Relaxed structures from a DFT study of Si substituting for W at the (103)[010] symmetric tilt grain boundary in C11b WSi2

They can include metastable forms and reference structures, such as a clean host or a free molecule. Learned potentials proposed many of the starting structures, and made any amorphous part.

A periodic cell (Si141W69), relaxed in r2SCAN with the first 15 atoms held:
210
Lattice="8.029 -6.1993 0 8.029 6.1993 0 0 0 28.3494" pbc="T T T"
Si 8.029 -5.702 0
W 6.423 -3.681 0
W 9.635 -3.681 0
Si 4.817 -1.635 0
Si 8.029 -1.635 0
Si 11.241 -1.635 0
Si 3.212 0.497 0
Si 6.423 0.497 0
Si 9.635 0.497 0
Si 12.846 0.497 0
W 4.817 2.518 0
W 8.029 2.518 0
W 11.241 2.518 0
Si 6.423 4.564 0
Si 9.635 4.564 0
Si 8.029 -4.104 2.026
Si 3.212 -2.019 2.023
Si 6.424 -2.019 2.022
Si 9.635 -2.019 2.022
Si 12.846 -2.019 2.023
W 1.605 0.035 2.047
W 4.817 0.035 2.046
W 8.029 0.034 2.048
W 11.24 0.035 2.046
W 14.453 0.035 2.047
Si 3.211 2.096 2.025
Si 6.423 2.096 2.026
Si 9.635 2.096 2.026
Si 12.847 2.096 2.025
Si 8.029 4.18 2.023
Si 3.211 -0.39 4.045
Si 6.423 -0.39 4.044
Si 9.635 -0.39 4.044
Si 12.848 -0.39 4.045
Si 8.029 5.809 4.047
Si 6.425 -4.506 4.059
Si 9.634 -4.506 4.058
W 4.82 -2.446 4.053
W 8.029 -2.447 4.056
W 11.239 -2.446 4.053
Si 4.817 1.694 4.058
Si 8.029 1.694 4.058
Si 11.242 1.694 4.058
W 6.424 3.752 4.054
W 9.635 3.752 4.055
W 8.029 -4.941 6.086
Si 6.425 -2.876 6.059
Si 9.633 -2.876 6.059
Si 1.606 -0.801 6.081
Si 4.819 -0.798 6.075
Si 8.029 -0.795 6.076
Si 11.239 -0.798 6.075
Si 14.452 -0.8 6.08
W 3.206 1.261 6.075
W 6.422 1.258 6.078
W 9.636 1.258 6.078
W 12.852 1.261 6.075
Si 4.814 3.322 6.054
Si 8.029 3.32 6.057
Si 11.244 3.322 6.054
Si 4.831 -3.285 8.095
Si 8.029 -3.291 8.107
Si 11.228 -3.285 8.095
W 3.216 -1.233 8.09
W 6.428 -1.221 8.112
W 9.63 -1.221 8.113
W 12.842 -1.234 8.09
Si 1.604 0.826 8.088
Si 4.8 0.832 8.065
Si 8.029 0.838 8.078
Si 11.257 0.832 8.065
Si 14.454 0.826 8.087
Si 6.413 2.911 8.094
Si 9.645 2.911 8.094
W 8.029 4.948 8.109
Si 8.029 -5.79 10.124
W 6.431 -3.718 10.134
W 9.627 -3.718 10.135
Si 4.818 -1.665 10.11
Si 8.029 -1.674 10.099
Si 11.24 -1.665 10.11
Si 3.199 0.417 10.105
Si 12.858 0.417 10.104
Si 6.328 0.453 10.075
Si 9.729 0.453 10.076
W 8.029 2.441 10.137
W 4.797 2.481 10.107
W 11.261 2.481 10.107
Si 6.411 4.532 10.1
Si 9.646 4.532 10.1
Si 8.027 0.22 11.906
Si 3.224 -2.076 12.15
W 1.634 -0.027 12.115
W 4.836 -0.014 12.126
W 11.222 -0.013 12.126
W 14.424 -0.027 12.115
Si 6.338 2.1 12.114
Si 9.719 2.099 12.114
Si 8.029 4.132 12.145
Si 8.029 -4.175 12.166
Si 6.414 -2.099 12.203
Si 9.644 -2.099 12.202
Si 12.833 -2.075 12.15
Si 3.193 2.046 12.153
Si 12.865 2.045 12.153
Si 6.423 -4.595 14.185
Si 9.634 -4.595 14.185
W 8.029 -2.553 14.187
W 4.802 -2.531 14.183
W 11.256 -2.531 14.183
Si 3.21 -0.491 14.193
Si 6.359 -0.511 14.192
Si 9.698 -0.511 14.191
Si 12.847 -0.491 14.193
Si 4.815 1.615 14.191
Si 11.242 1.615 14.191
Si 8.029 1.652 14.159
W 6.428 3.68 14.16
W 9.63 3.679 14.16
Si 8.029 5.721 14.185
W 8.029 -0.022 16.108
Si 8.028 -4.189 16.206
Si 3.204 -2.093 16.218
Si 6.409 -2.104 16.207
Si 9.648 -2.104 16.207
Si 12.853 -2.092 16.218
W 1.604 -0.039 16.237
W 4.813 -0.042 16.244
W 11.245 -0.041 16.244
W 14.453 -0.039 16.237
Si 3.212 2.014 16.217
Si 6.418 2.025 16.206
Si 9.639 2.025 16.206
Si 12.844 2.014 16.217
Si 8.028 4.106 16.214
Si 8.029 -5.807 18.238
W 6.425 -3.744 18.23
W 9.632 -3.744 18.23
Si 4.812 -1.693 18.249
Si 8.029 -1.686 18.236
Si 11.245 -1.693 18.249
Si 3.207 0.392 18.24
Si 6.421 0.39 18.226
Si 9.637 0.39 18.226
Si 12.85 0.392 18.24
W 4.821 2.448 18.229
W 8.029 2.437 18.226
W 11.236 2.448 18.229
Si 6.423 4.508 18.251
Si 9.634 4.508 18.251
Si 4.816 -3.314 20.246
Si 8.029 -3.313 20.247
Si 11.241 -3.314 20.246
W 6.427 -1.252 20.249
W 9.631 -1.252 20.249
Si 6.425 2.885 20.246
Si 9.633 2.885 20.246
W 3.211 -1.253 20.259
W 12.846 -1.253 20.26
Si 1.605 0.807 20.268
Si 4.819 0.805 20.265
Si 8.029 0.807 20.264
Si 11.239 0.805 20.265
Si 14.452 0.807 20.268
W 8.029 4.946 20.258
W 8.029 -4.956 22.274
Si 6.423 -2.895 22.288
Si 9.635 -2.895 22.288
Si 1.606 -0.816 22.27
Si 4.818 -0.816 22.269
Si 8.029 -0.816 22.268
Si 11.24 -0.816 22.269
Si 14.452 -0.816 22.27
W 3.212 1.243 22.274
W 6.423 1.242 22.273
W 9.634 1.242 22.273
W 12.846 1.243 22.274
Si 4.817 3.304 22.289
Si 8.029 3.304 22.289
Si 11.24 3.304 22.289
Si 6.423 -4.519 24.288
Si 9.635 -4.519 24.288
W 4.818 -2.459 24.297
W 8.029 -2.459 24.297
W 11.24 -2.459 24.298
Si 3.212 -0.403 24.302
Si 6.423 -0.403 24.302
Si 9.635 -0.403 24.302
Si 12.846 -0.403 24.302
Si 4.818 1.681 24.288
Si 8.029 1.681 24.288
Si 11.24 1.681 24.288
W 6.423 3.74 24.298
W 9.635 3.74 24.298
Si 8.029 5.797 24.303
Si 8.029 -4.111 26.32
Si 3.212 -2.027 26.324
Si 6.423 -2.027 26.324
Si 9.635 -2.027 26.324
Si 12.846 -2.027 26.324
W 1.605 0.027 26.306
W 4.817 0.027 26.305
W 8.028 0.026 26.306
W 11.24 0.027 26.306
W 14.451 0.027 26.307
Si 3.212 2.088 26.32
Si 6.423 2.088 26.32
Si 9.635 2.088 26.32
Si 12.846 2.088 26.32
Si 8.029 4.172 26.324

A periodic cell (Si141W69), relaxed in r2SCAN with the first 15 atoms held:
210
Lattice="8.029 -6.1993 0 8.029 6.1993 0 0 0 28.3494" pbc="T T T"
Si 8.029 -5.702 0
W 6.423 -3.681 0
W 9.635 -3.681 0
Si 4.817 -1.635 0
Si 8.029 -1.635 0
Si 11.241 -1.635 0
Si 3.212 0.497 0
Si 6.423 0.497 0
Si 9.635 0.497 0
Si 12.846 0.497 0
W 4.817 2.518 0
W 8.029 2.518 0
W 11.241 2.518 0
Si 6.423 4.564 0
Si 9.635 4.564 0
Si 8.03 -4.106 2.023
Si 3.212 -2.025 2.021
Si 6.424 -2.024 2.02
Si 9.636 -2.024 2.021
Si 12.847 -2.024 2.021
W 1.606 0.031 2.036
W 4.818 0.032 2.036
W 8.029 0.032 2.037
W 11.241 0.032 2.036
W 14.453 0.031 2.036
Si 3.212 2.093 2.024
Si 6.424 2.093 2.024
Si 9.635 2.093 2.024
Si 12.847 2.093 2.024
Si 8.03 4.175 2.021
W 4.817 -2.452 4.041
W 8.029 -2.452 4.042
W 11.242 -2.451 4.042
Si 3.212 -0.396 4.038
Si 6.423 -0.396 4.039
Si 9.635 -0.396 4.04
Si 12.847 -0.396 4.039
W 6.424 3.748 4.042
W 9.634 3.748 4.042
Si 8.029 5.803 4.039
Si 6.423 -4.511 4.051
Si 9.635 -4.511 4.052
Si 4.819 1.688 4.053
Si 8.03 1.688 4.054
Si 11.241 1.688 4.054
Si 6.422 -2.884 6.048
Si 9.637 -2.885 6.048
W 8.027 -4.945 6.061
Si 1.605 -0.805 6.07
Si 4.817 -0.805 6.069
Si 8.03 -0.803 6.068
Si 11.243 -0.804 6.07
Si 14.452 -0.804 6.071
W 3.213 1.256 6.058
W 6.424 1.255 6.063
W 9.634 1.255 6.063
W 12.847 1.256 6.06
Si 4.82 3.316 6.051
Si 8.029 3.316 6.053
Si 11.239 3.315 6.051
Si 4.817 -3.296 8.089
Si 8.029 -3.292 8.078
Si 11.244 -3.298 8.085
W 3.209 -1.238 8.072
W 6.422 -1.237 8.07
W 9.64 -1.234 8.07
W 12.849 -1.234 8.08
Si 1.607 0.821 8.068
Si 4.814 0.825 8.068
Si 8.028 0.822 8.075
Si 11.244 0.824 8.072
Si 14.451 0.823 8.074
Si 6.425 2.901 8.097
Si 9.633 2.898 8.098
W 8.026 4.963 8.079
Si 8.033 -5.795 10.097
W 6.427 -3.725 10.102
W 9.64 -3.728 10.072
Si 4.807 -1.665 10.08
Si 8.029 -1.662 10.076
Si 11.244 -1.672 10.089
Si 3.229 0.405 10.105
Si 6.41 0.417 10.099
Si 9.645 0.418 10.098
Si 12.841 0.414 10.115
W 4.821 2.48 10.101
W 8.026 2.461 10.121
W 11.24 2.469 10.101
Si 6.422 4.524 10.103
Si 9.632 4.521 10.093
Si 8.036 -4.185 12.081
Si 3.229 -2.069 12.134
Si 12.838 -2.069 12.137
Si 6.352 -2.006 12.066
Si 9.632 -2.04 12.05
W 1.603 -0.024 12.093
W 4.78 0.001 12.069
W 8.037 0.018 12.072
W 11.237 -0.013 12.121
W 14.452 -0.01 12.116
Si 3.21 2.047 12.104
Si 12.851 2.041 12.138
Si 9.649 2.053 12.146
Si 8.024 4.12 12.149
Si 6.4 2.019 12.172
Si 9.813 -4.806 14.175
Si 6.381 -4.614 14.175
Si 8.437 -2.964 14.176
W 4.853 -2.519 14.175
W 11.163 -2.516 14.175
Si 7.118 -1.06 14.175
Si 3.308 -0.505 14.175
Si 9.554 -0.506 14.175
Si 12.825 -0.464 14.175
Si 4.8 1.626 14.175
Si 8.002 1.648 14.175
Si 11.249 1.635 14.175
W 6.395 3.716 14.175
W 9.66 3.713 14.175
Si 8.033 5.738 14.175
Si 3.229 -2.069 16.216
Si 12.838 -2.069 16.213
W 11.237 -0.013 16.228
W 14.452 -0.01 16.234
Si 3.21 2.047 16.246
Si 6.401 2.019 16.178
Si 12.851 2.041 16.212
Si 9.649 2.054 16.204
Si 8.024 4.121 16.201
Si 8.037 -4.186 16.269
Si 6.352 -2.006 16.284
Si 9.631 -2.04 16.3
W 1.603 -0.024 16.257
W 4.78 0.002 16.279
W 8.037 0.018 16.278
W 6.427 -3.725 18.248
Si 3.228 0.405 18.245
Si 12.84 0.414 18.235
W 4.821 2.48 18.249
W 8.026 2.461 18.229
W 11.24 2.469 18.248
Si 6.421 4.524 18.247
Si 8.033 -5.796 18.253
W 9.64 -3.728 18.278
Si 4.806 -1.666 18.27
Si 8.029 -1.662 18.274
Si 11.244 -1.672 18.261
Si 6.41 0.417 18.25
Si 9.645 0.418 18.252
Si 9.632 4.521 18.257
Si 4.816 -3.296 20.261
Si 8.028 -3.292 20.272
Si 11.243 -3.297 20.264
W 3.208 -1.238 20.278
W 6.421 -1.237 20.28
W 9.64 -1.234 20.28
W 12.849 -1.234 20.27
Si 1.607 0.821 20.282
Si 4.814 0.825 20.282
Si 8.028 0.822 20.275
Si 11.244 0.824 20.278
Si 14.45 0.823 20.276
Si 6.425 2.901 20.253
Si 9.633 2.898 20.251
W 8.026 4.963 20.27
W 8.027 -4.945 22.289
Si 6.421 -2.884 22.302
Si 9.636 -2.884 22.301
Si 1.605 -0.805 22.28
Si 4.816 -0.805 22.281
Si 8.029 -0.803 22.281
Si 11.242 -0.803 22.28
Si 14.451 -0.804 22.279
W 3.213 1.256 22.292
W 6.424 1.255 22.287
W 9.634 1.255 22.286
W 12.846 1.256 22.289
Si 4.819 3.316 22.298
Si 8.029 3.316 22.297
Si 11.239 3.315 22.298
Si 6.422 -4.511 24.298
Si 9.634 -4.511 24.298
W 4.816 -2.452 24.309
W 8.029 -2.452 24.308
W 11.241 -2.451 24.308
Si 3.211 -0.396 24.311
Si 6.423 -0.395 24.31
Si 9.635 -0.396 24.31
Si 12.846 -0.396 24.31
Si 4.818 1.688 24.297
Si 8.029 1.688 24.296
Si 11.24 1.688 24.296
W 6.423 3.748 24.307
W 9.633 3.748 24.308
Si 8.028 5.803 24.311
Si 8.029 -4.106 26.326
Si 3.211 -2.024 26.329
Si 6.423 -2.024 26.329
Si 9.635 -2.024 26.329
Si 12.846 -2.024 26.329
W 1.605 0.032 26.314
W 4.816 0.032 26.313
W 8.028 0.032 26.313
W 11.239 0.032 26.313
W 14.451 0.031 26.314
Si 3.212 2.093 26.326
Si 6.423 2.093 26.326
Si 9.634 2.093 26.325
Si 12.846 2.093 26.326
Si 8.029 4.175 26.329

A slab (Si141W69), relaxed in r2SCAN with the first 15 atoms held:
210
Lattice="8.029 -6.1993 0 8.029 6.1993 0 0 0 39.41" pbc="T T F"
Si 8.028 -5.709 20.717
W 6.422 -3.69 20.716
W 9.634 -3.69 20.716
Si 4.816 -1.646 20.717
Si 8.028 -1.646 20.717
Si 11.24 -1.646 20.717
Si 3.211 0.49 20.717
Si 6.422 0.49 20.717
Si 9.634 0.49 20.717
Si 12.845 0.49 20.717
W 4.816 2.509 20.716
W 8.028 2.509 20.716
W 11.24 2.509 20.716
Si 6.422 4.553 20.717
Si 9.634 4.553 20.717
Si 3.216 -0.508 6.494
Si 6.428 -0.508 6.494
Si 9.639 -0.508 6.494
Si 12.851 -0.508 6.494
Si 8.033 5.692 6.494
Si 6.42 -4.493 6.585
Si 9.631 -4.493 6.585
Si 4.814 1.706 6.585
Si 8.025 1.706 6.585
Si 11.237 1.706 6.585
W 4.821 -2.531 6.667
W 8.032 -2.531 6.667
W 11.244 -2.531 6.667
W 6.426 3.668 6.667
W 9.638 3.668 6.667
W 1.606 -0.009 8.549
W 4.818 -0.009 8.549
W 8.03 -0.009 8.549
W 11.241 -0.009 8.549
W 14.453 -0.009 8.549
Si 8.03 -4.151 8.562
Si 3.213 -2.096 8.56
Si 6.425 -2.096 8.56
Si 9.636 -2.096 8.56
Si 12.848 -2.096 8.56
Si 3.213 2.048 8.562
Si 6.424 2.048 8.562
Si 9.636 2.048 8.562
Si 12.848 2.048 8.562
Si 8.031 4.103 8.56
Si 8.03 -5.788 10.57
W 6.424 -3.729 10.617
W 9.635 -3.729 10.617
Si 4.818 -1.665 10.595
Si 8.03 -1.665 10.594
Si 11.241 -1.665 10.595
Si 3.213 0.411 10.57
Si 6.424 0.411 10.57
Si 9.636 0.411 10.57
Si 12.847 0.411 10.57
W 4.818 2.47 10.617
W 8.03 2.47 10.617
W 11.241 2.47 10.617
Si 6.424 4.534 10.595
Si 9.636 4.534 10.595
Si 4.818 -3.306 12.606
Si 8.03 -3.306 12.606
Si 11.241 -3.306 12.606
W 3.212 -1.244 12.619
W 6.424 -1.244 12.619
W 9.635 -1.244 12.619
W 12.847 -1.244 12.619
Si 1.606 0.816 12.619
Si 4.818 0.816 12.619
Si 8.03 0.816 12.619
Si 11.241 0.816 12.619
Si 14.453 0.816 12.619
Si 6.424 2.893 12.606
Si 9.636 2.893 12.606
W 8.03 4.956 12.619
W 8.029 -4.952 14.644
Si 6.424 -2.892 14.649
Si 9.635 -2.892 14.649
Si 1.606 -0.812 14.627
Si 4.818 -0.812 14.627
Si 8.03 -0.812 14.627
Si 11.241 -0.812 14.627
Si 14.453 -0.812 14.627
W 3.212 1.247 14.644
W 6.424 1.247 14.644
W 9.635 1.247 14.644
W 12.847 1.247 14.644
Si 4.818 3.307 14.649
Si 8.029 3.307 14.649
Si 11.241 3.307 14.649
Si 6.424 -4.521 16.651
Si 9.635 -4.521 16.651
W 4.818 -2.46 16.666
W 8.029 -2.46 16.666
W 11.241 -2.46 16.666
Si 3.212 -0.406 16.666
Si 6.423 -0.406 16.666
Si 9.635 -0.406 16.666
Si 12.847 -0.406 16.666
Si 4.818 1.678 16.651
Si 8.029 1.678 16.651
Si 11.241 1.678 16.651
W 6.423 3.739 16.666
W 9.635 3.739 16.666
Si 8.029 5.794 16.666
Si 8.029 -4.115 18.687
Si 3.212 -2.034 18.689
Si 6.423 -2.034 18.689
Si 9.635 -2.034 18.689
Si 12.846 -2.034 18.689
W 1.606 0.023 18.678
W 4.817 0.023 18.677
W 8.029 0.023 18.678
W 11.241 0.023 18.677
W 14.453 0.023 18.678
Si 3.212 2.084 18.687
Si 6.423 2.084 18.687
Si 9.635 2.084 18.687
Si 12.846 2.084 18.687
Si 8.029 4.166 18.689
Si 8.027 -4.115 22.746
Si 3.209 -2.035 22.745
Si 6.422 -2.034 22.745
Si 9.633 -2.034 22.744
Si 12.845 -2.035 22.745
Si 3.21 2.084 22.747
Si 6.422 2.083 22.747
Si 9.633 2.083 22.747
Si 12.844 2.084 22.746
Si 8.027 4.164 22.745
W 1.602 0.023 22.755
W 4.815 0.022 22.755
W 8.026 0.022 22.758
W 11.237 0.022 22.755
W 14.45 0.023 22.756
Si 6.421 -4.521 24.782
Si 9.632 -4.519 24.78
W 4.815 -2.46 24.765
W 8.028 -2.458 24.77
W 11.237 -2.46 24.767
Si 3.209 -0.405 24.765
Si 6.422 -0.405 24.768
Si 9.634 -0.405 24.769
Si 12.845 -0.405 24.767
Si 4.818 1.68 24.783
Si 8.028 1.679 24.785
Si 11.237 1.679 24.785
W 6.423 3.737 24.766
W 9.632 3.736 24.766
Si 8.028 5.793 24.766
W 8.029 -4.95 26.791
Si 6.422 -2.892 26.786
Si 9.633 -2.888 26.79
Si 1.601 -0.82 26.806
Si 4.814 -0.815 26.8
Si 8.03 -0.812 26.809
Si 11.24 -0.811 26.807
Si 14.454 -0.82 26.805
W 6.427 1.245 26.799
W 9.629 1.243 26.804
W 12.845 1.248 26.786
W 3.206 1.251 26.782
Si 4.817 3.304 26.787
Si 8.029 3.303 26.792
Si 11.236 3.304 26.788
Si 4.813 -3.291 28.825
Si 8.03 -3.301 28.835
Si 11.238 -3.288 28.829
W 3.207 -1.241 28.784
W 6.428 -1.228 28.803
W 9.626 -1.225 28.834
W 12.848 -1.242 28.784
Si 1.606 0.825 28.809
Si 4.789 0.825 28.791
Si 8.034 0.818 28.839
Si 11.245 0.821 28.82
Si 14.455 0.826 28.803
Si 6.427 2.891 28.847
W 8.028 4.933 28.806
Si 9.631 2.888 28.858
Si 8.034 -5.781 30.823
W 6.437 -3.715 30.822
W 9.627 -3.706 30.846
Si 3.195 0.394 30.837
Si 6.321 0.417 30.775
Si 12.866 0.406 30.817
W 4.824 2.463 30.821
W 11.243 2.474 30.835
Si 6.407 4.545 30.842
Si 9.643 4.542 30.847
Si 4.821 -1.691 30.852
Si 8.019 -1.692 30.854
Si 11.247 -1.673 30.86
Si 9.706 0.407 30.898
W 8.018 2.413 31.001
W 4.829 -0.055 32.73
W 1.567 -0.014 32.721
W 14.486 -0.008 32.715
Si 7.767 0.063 32.675
W 11.33 -0.051 32.761
Si 8.019 4.227 32.804
Si 8.009 -4.031 32.939
Si 3.091 -1.981 32.884
Si 12.969 -1.982 32.92
Si 12.876 1.917 32.949
Si 6.113 -2.282 33.035
Si 10.08 -2.26 33.047
Si 3.22 1.886 32.956
Si 9.882 2.031 32.998
Si 6.13 2.115 32.998

A slab (Si141W69), relaxed in r2SCAN with the first 15 atoms held:
210
Lattice="8.029 -6.1993 0 8.029 6.1993 0 0 0 39.41" pbc="T T F"
Si 8.028 -5.709 20.717
W 6.422 -3.69 20.716
W 9.634 -3.69 20.716
Si 4.816 -1.646 20.717
Si 8.028 -1.646 20.717
Si 11.24 -1.646 20.717
Si 3.211 0.49 20.717
Si 6.422 0.49 20.717
Si 9.634 0.49 20.717
Si 12.845 0.49 20.717
W 4.816 2.509 20.716
W 8.028 2.509 20.716
W 11.24 2.509 20.716
Si 6.422 4.553 20.717
Si 9.634 4.553 20.717
Si 8.033 -0.131 5.36
Si 6.015 -0.551 6.382
Si 10.063 -0.541 6.37
Si 3.254 -0.5 6.485
Si 12.806 -0.504 6.485
Si 4.893 1.664 6.487
Si 11.165 1.667 6.481
Si 8.031 1.874 6.474
Si 8.03 5.727 6.521
Si 6.442 -4.473 6.614
Si 9.618 -4.472 6.615
W 4.75 -2.58 6.672
W 11.31 -2.58 6.67
W 8.033 -2.489 6.66
W 6.391 3.719 6.688
W 9.669 3.721 6.689
Si 6.407 -2.093 8.534
Si 9.654 -2.09 8.534
W 8.028 -0.012 8.464
Si 6.426 2.036 8.532
Si 9.636 2.036 8.532
Si 8.031 -4.134 8.57
Si 3.204 -2.096 8.595
Si 12.856 -2.098 8.595
W 1.604 -0.004 8.565
W 4.805 -0.021 8.583
W 11.257 -0.022 8.584
W 14.458 -0.004 8.565
Si 3.238 2.023 8.566
Si 12.822 2.023 8.566
Si 8.031 4.113 8.571
Si 6.438 0.405 10.546
Si 9.622 0.406 10.546
Si 8.03 -5.786 10.574
W 6.424 -3.722 10.616
W 9.636 -3.722 10.616
Si 4.818 -1.666 10.599
Si 8.03 -1.66 10.579
Si 11.242 -1.666 10.599
Si 3.207 0.417 10.588
Si 12.854 0.416 10.588
W 4.824 2.467 10.625
W 8.03 2.458 10.607
W 11.236 2.467 10.624
Si 6.426 4.531 10.603
Si 9.634 4.531 10.603
Si 4.815 -3.306 12.608
Si 8.03 -3.302 12.604
Si 11.246 -3.306 12.608
W 3.212 -1.244 12.626
W 6.426 -1.243 12.617
W 9.634 -1.243 12.617
W 12.849 -1.244 12.626
Si 1.606 0.82 12.622
Si 4.824 0.812 12.617
Si 8.03 0.815 12.613
Si 11.236 0.812 12.617
Si 14.454 0.82 12.621
Si 6.429 2.89 12.606
Si 9.632 2.89 12.607
W 8.03 4.955 12.623
W 8.03 -4.951 14.645
Si 6.424 -2.891 14.647
Si 9.636 -2.891 14.647
Si 1.607 -0.811 14.629
Si 4.82 -0.812 14.627
Si 8.03 -0.812 14.625
Si 11.24 -0.813 14.627
Si 14.453 -0.811 14.629
W 3.213 1.247 14.646
W 6.426 1.247 14.646
W 9.634 1.246 14.645
W 12.847 1.247 14.646
Si 4.819 3.307 14.65
Si 11.241 3.307 14.65
Si 8.03 3.307 14.65
Si 6.423 -4.521 16.651
Si 9.636 -4.521 16.651
W 4.818 -2.46 16.667
W 8.03 -2.46 16.667
W 11.241 -2.46 16.667
Si 3.213 -0.406 16.667
Si 6.424 -0.406 16.666
Si 9.635 -0.406 16.666
Si 12.847 -0.406 16.667
Si 4.819 1.677 16.651
Si 8.03 1.678 16.652
Si 11.241 1.678 16.651
W 6.424 3.739 16.668
W 9.635 3.739 16.668
Si 8.03 5.794 16.667
Si 8.03 -4.115 18.687
Si 3.213 -2.034 18.69
Si 6.424 -2.034 18.689
Si 9.636 -2.034 18.689
Si 12.847 -2.034 18.69
W 1.607 0.023 18.679
W 4.819 0.023 18.678
W 8.03 0.023 18.679
W 11.242 0.023 18.678
W 14.453 0.023 18.679
Si 3.212 2.085 18.688
Si 6.423 2.085 18.688
Si 9.635 2.085 18.688
Si 12.847 2.085 18.688
Si 8.03 4.165 18.69
Si 8.027 -4.115 22.748
Si 3.21 -2.035 22.745
Si 6.421 -2.034 22.745
Si 9.632 -2.034 22.745
Si 12.844 -2.035 22.745
Si 3.21 2.084 22.748
Si 6.421 2.084 22.747
Si 9.632 2.084 22.747
Si 12.844 2.084 22.747
Si 8.027 4.164 22.745
W 1.602 0.023 22.754
W 4.814 0.022 22.753
W 8.025 0.022 22.755
W 11.236 0.023 22.753
W 14.448 0.023 22.754
Si 6.418 -4.519 24.783
Si 9.635 -4.519 24.783
W 4.816 -2.459 24.764
W 8.027 -2.458 24.769
W 11.238 -2.459 24.764
Si 3.211 -0.405 24.767
Si 6.421 -0.405 24.77
Si 9.632 -0.405 24.77
Si 12.843 -0.405 24.767
Si 4.819 1.679 24.785
Si 8.027 1.679 24.785
Si 11.235 1.679 24.785
W 6.422 3.738 24.762
W 9.632 3.739 24.763
Si 8.027 5.796 24.765
W 8.027 -4.944 26.786
Si 6.421 -2.886 26.791
Si 9.632 -2.886 26.791
Si 1.602 -0.816 26.801
Si 4.821 -0.809 26.809
Si 8.027 -0.809 26.811
Si 11.233 -0.809 26.809
Si 14.451 -0.816 26.8
W 6.426 1.245 26.796
W 9.627 1.245 26.796
W 3.212 1.252 26.786
W 12.842 1.252 26.786
Si 4.817 3.306 26.787
Si 8.027 3.306 26.791
Si 11.236 3.306 26.787
Si 4.809 -3.291 28.824
Si 8.026 -3.282 28.837
Si 11.245 -3.291 28.823
W 3.207 -1.233 28.778
W 6.431 -1.23 28.82
W 9.623 -1.23 28.82
W 12.846 -1.234 28.778
Si 1.604 0.831 28.798
Si 4.836 0.817 28.839
Si 11.217 0.817 28.839
Si 14.45 0.831 28.798
Si 9.627 2.887 28.849
W 8.027 4.952 28.79
Si 8.027 0.822 28.852
Si 6.427 2.886 28.85
Si 8.027 -5.779 30.817
W 6.434 -3.706 30.833
W 9.621 -3.707 30.831
Si 4.798 -1.663 30.844
Si 11.254 -1.664 30.845
Si 3.209 0.413 30.817
Si 12.844 0.413 30.817
W 4.809 2.484 30.826
W 11.245 2.485 30.826
Si 6.406 4.558 30.823
Si 9.648 4.557 30.823
Si 8.027 -1.676 30.901
W 8.027 2.477 30.918
Si 6.495 0.376 30.994
Si 9.56 0.376 30.994
W 1.581 -0.004 32.709
W 14.475 -0.002 32.709
W 4.742 -0.037 32.755
W 11.314 -0.037 32.754
Si 8.027 4.238 32.756
Si 8.031 -4.052 32.903
Si 6.175 -2.134 32.925
Si 9.881 -2.139 32.929
Si 3.078 -2.016 32.852
Si 12.975 -2.015 32.85
Si 3.185 1.979 32.906
Si 6.245 2.005 32.931
Si 9.813 2.004 32.935
Si 12.868 1.981 32.905
